Relaxed structures from a DFT study of a free-standing (010) film of 12 cation layers cut from polar orthorhombic (Pca21) Hf0.5Zr0.5O2; polar axis c, Hf and Zr in alternate planes, bare

They can include metastable forms, forms that only their symmetry keeps from distorting, and reference structures, such as a clean host or a free molecule. Many lattices were held, and may come from another functional. Learned potentials proposed many of the starting structures, and made any amorphous part.

A film (12 Hf, 48 O and 12 Zr atoms), relaxed in r2SCAN+rVV10:
72
Lattice="5.0614 0 0 -0.0189 5.2481 0 0 0 43.3" pbc="T T F"
O 4.518 0.803 6.988
O 1.978 1.815 6.975
Zr 3.644 2.298 7.921
Hf 1.112 0.358 8.015
O 4.95 3.864 8.795
O 2.401 4.082 8.795
O 2.473 1.339 9.397
O 5.017 1.362 9.396
Hf 1.186 2.885 10.227
Zr 3.702 5.057 10.239
O 3.055 3.313 11.184
O 0.537 4.593 11.206
O 3.099 0.675 11.993
O 0.58 1.982 11.969
Hf 1.227 0.221 12.937
Zr 3.75 2.478 12.929
O 5.013 3.902 13.892
O 2.464 4.045 13.892
O 5.023 1.274 14.307
O 2.474 1.423 14.311
Hf 1.208 2.835 15.26
Zr 3.732 5.113 15.274
O 3.047 3.323 16.237
O 0.525 4.57 16.265
O 3.061 0.698 16.995
O 0.538 1.948 16.966
Hf 1.222 0.208 17.968
Zr 3.747 2.494 17.956
O 5.017 3.891 18.933
O 2.468 4.057 18.932
O 5.026 1.267 19.332
O 2.477 1.434 19.333
Hf 1.211 2.832 20.297
Zr 3.735 5.12 20.309
O 3.044 3.327 21.274
O 0.522 4.57 21.302
O 3.053 0.703 22.026
O 0.53 1.946 21.998
Hf 1.219 0.209 23.003
Zr 3.743 2.497 22.992
O 5.014 3.892 23.968
O 2.465 4.06 23.967
O 5.023 1.269 24.367
O 2.474 1.435 24.368
Hf 1.209 2.834 25.332
Zr 3.733 5.121 25.344
O 3.046 3.325 26.305
O 0.524 4.574 26.334
O 0.528 1.949 27.035
O 3.05 0.702 27.063
Hf 1.211 0.214 28.04
Zr 3.735 2.492 28.026
O 5.006 3.901 28.993
O 2.457 4.051 28.989
O 5.015 1.281 29.408
O 2.466 1.424 29.408
Hf 1.21 2.848 30.363
Zr 3.733 5.106 30.371
O 3.081 3.303 31.307
O 0.561 4.609 31.331
O 3.055 0.693 32.115
O 0.536 1.973 32.094
Hf 1.185 0.265 33.073
Zr 3.701 2.436 33.061
O 2.453 3.967 33.903
O 4.997 3.99 33.904
O 4.949 1.243 34.505
O 2.399 1.462 34.505
Hf 1.091 2.985 35.285
Zr 3.624 4.926 35.379
O 4.498 3.431 36.312
O 1.958 4.442 36.325

A film (12 Hf, 48 O and 12 Zr atoms), relaxed in r2SCAN+rVV10:
72
Lattice="5.0614 0 0 -0.0189 5.2481 0 0 0 43.4" pbc="T T F"
O 4.504 0.765 7.012
O 1.964 1.777 6.999
Zr 3.629 2.26 7.946
Hf 1.097 0.32 8.039
O 4.936 3.826 8.82
O 2.386 4.043 8.82
O 2.459 1.301 9.421
O 5.003 1.324 9.42
Hf 1.172 2.847 10.252
Zr 3.688 5.018 10.263
O 3.042 3.276 11.21
O 0.523 4.555 11.232
O 3.088 0.64 12.017
O 0.568 1.945 11.994
Hf 1.219 0.185 12.963
Zr 3.741 2.445 12.955
O 5.005 3.865 13.92
O 2.456 4.011 13.921
O 5.015 1.237 14.333
O 2.466 1.389 14.336
Hf 1.201 2.799 15.289
Zr 3.725 5.079 15.301
O 3.038 3.288 16.267
O 0.515 4.532 16.296
O 3.052 0.663 17.022
O 0.529 1.909 16.994
Hf 1.217 0.17 17.998
Zr 3.742 2.458 17.986
O 5.013 3.852 18.966
O 2.463 4.021 18.965
O 5.022 1.227 19.363
O 2.474 1.397 19.363
Hf 1.208 2.792 20.331
Zr 3.732 5.082 20.342
O 3.039 3.288 21.31
O 0.516 4.528 21.338
O 0.526 1.904 22.031
O 3.048 0.664 22.059
Hf 1.218 0.168 23.039
Zr 3.742 2.458 23.026
O 5.014 3.85 24.006
O 2.465 4.021 24.005
O 5.023 1.227 24.403
O 2.474 1.396 24.404
Hf 1.209 2.792 25.371
Zr 3.733 5.081 25.383
O 3.043 3.285 26.347
O 0.521 4.531 26.375
O 3.048 0.662 27.102
O 0.525 1.906 27.073
Hf 1.211 0.173 28.08
Zr 3.736 2.453 28.068
O 5.008 3.858 29.036
O 2.458 4.013 29.034
O 5.015 1.238 29.449
O 2.465 1.388 29.448
Hf 1.208 2.808 30.406
Zr 3.731 5.067 30.416
O 3.074 3.263 31.357
O 0.553 4.565 31.381
O 0.517 1.933 32.132
O 3.036 0.648 32.152
Hf 1.169 0.227 33.122
Zr 3.692 2.391 33.11
O 2.355 3.924 33.945
O 4.899 3.955 33.955
O 2.458 1.309 34.555
O 5.008 1.323 34.569
Hf 1.205 2.941 35.338
Zr 3.732 4.896 35.434
O 2.81 3.437 36.39
O 0.288 4.36 36.401

A film (12 Hf, 48 O and 12 Zr atoms), relaxed in r2SCAN+rVV10:
72
Lattice="5.0614 0 0 -0.0189 5.2481 0 0 0 43.4" pbc="T T F"
O 4.521 0.768 6.994
O 1.981 1.78 6.981
Zr 3.647 2.264 7.927
Hf 1.115 0.323 8.021
O 4.954 3.829 8.802
O 2.405 4.047 8.801
O 2.477 1.305 9.403
O 5.021 1.327 9.402
Hf 1.19 2.851 10.233
Zr 3.706 5.021 10.245
O 3.059 3.279 11.191
O 0.541 4.558 11.213
O 3.104 0.643 11.999
O 0.585 1.948 11.975
Hf 1.235 0.188 12.944
Zr 3.757 2.448 12.936
O 5.021 3.869 13.9
O 2.472 4.014 13.901
O 5.031 1.241 14.314
O 2.482 1.392 14.317
Hf 1.216 2.802 15.269
Zr 3.74 5.082 15.282
O 3.054 3.291 16.246
O 0.531 4.537 16.275
O 3.068 0.666 17.003
O 0.545 1.914 16.975
Hf 1.231 0.175 17.978
Zr 3.755 2.462 17.966
O 5.025 3.858 18.944
O 2.477 4.025 18.943
O 5.035 1.233 19.343
O 2.486 1.401 19.343
Hf 1.221 2.798 20.308
Zr 3.745 5.087 20.321
O 3.054 3.293 21.286
O 0.531 4.536 21.314
O 3.062 0.669 22.038
O 0.539 1.912 22.01
Hf 1.228 0.176 23.016
Zr 3.752 2.463 23.004
O 5.024 3.861 23.979
O 2.475 4.025 23.977
O 5.033 1.238 24.382
O 2.484 1.4 24.382
Hf 1.221 2.804 25.344
Zr 3.745 5.086 25.356
O 3.071 3.285 26.309
O 0.549 4.552 26.337
O 3.066 0.663 27.085
O 0.542 1.927 27.056
Zr 3.736 2.454 28.043
Hf 1.213 0.193 28.054
O 4.976 3.913 28.98
O 2.426 3.978 28.971
O 5.037 1.284 29.446
O 2.489 1.364 29.442
Hf 1.221 2.837 30.357
Zr 3.741 5.054 30.36
O 3.053 3.33 31.331
O 0.529 4.524 31.356
O 3.611 0.711 32.187
O 1.064 1.892 32.163
Hf 0.39 0.243 33.163
Zr 2.913 2.384 33.155
O 4.229 3.902 33.947
O 1.685 3.99 33.954
O 4.204 1.273 34.614
O 1.652 1.369 34.617
Hf 0.343 2.953 35.355
Zr 2.869 4.901 35.45
O 3.793 3.443 36.401
O 1.252 4.37 36.419
